Relaxed structures: Ti6CO2

In Ti6CO2, one O atom in 6 was replaced by B or N. All runs used one cell of 27 atoms, in which the atoms and the lattice relaxed.

B substituting for O in Ti6CO2 (P-31m), 1 in 6, relaxed in r2SCAN (VASP):
{"group": "R32", "cell": {"a": 9.039, "c": 14.5}, "sites": [["B", "3b", 0, 0, 0.5], ["C", "9d", 0, 0.3308, 0], ["O", "6c", 0, 0, 0.1644], ["O", "9e", 0, 0.6619, 0.5], ["Ti", "18f", 0.1021, 0.5549, 0.0819], ["Ti", "18f", 0.1054, 0.2218, 0.7509], ["Ti", "18f", 0.1085, 0.8878, 0.0806]]}

B substituting for O in Ti6CO2 (P-31m), 1 in 6, relaxed in PBEsol (VASP):
{"group": "R32", "cell": {"a": 8.954, "c": 14.391}, "sites": [["B", "3b", 0, 0, 0.5], ["C", "9d", 0, 0.3304, 0], ["O", "6c", 0, 0, 0.1646], ["O", "9e", 0, 0.6629, 0.5], ["Ti", "18f", 0.1022, 0.5551, 0.0817], ["Ti", "18f", 0.1062, 0.2218, 0.7513], ["Ti", "18f", 0.1083, 0.8876, 0.0812]]}

N substituting for O in Ti6CO2 (P-31m), 1 in 6, relaxed in r2SCAN (VASP):
{"group": "R32", "cell": {"a": 8.998, "c": 14.379}, "sites": [["C", "9d", 0, 0.3349, 0], ["N", "3b", 0, 0, 0.5], ["O", "6c", 0, 0, 0.1661], ["O", "9e", 0, 0.6658, 0.5], ["Ti", "18f", 0.1085, 0.8881, 0.4164], ["Ti", "18f", 0.1095, 0.223, 0.7491], ["Ti", "18f", 0.1098, 0.8885, 0.081]]}

N substituting for O in Ti6CO2 (P-31m), 1 in 6, relaxed in PBEsol (VASP):
{"group": "R32", "cell": {"a": 8.915, "c": 14.268}, "sites": [["C", "9d", 0, 0.3346, 0], ["N", "3b", 0, 0, 0.5], ["O", "6c", 0, 0, 0.1661], ["O", "9e", 0, 0.6662, 0.5], ["Ti", "18f", 0.1083, 0.888, 0.4167], ["Ti", "18f", 0.1096, 0.8884, 0.0814], ["Ti", "18f", 0.11, 0.2227, 0.7496]]}
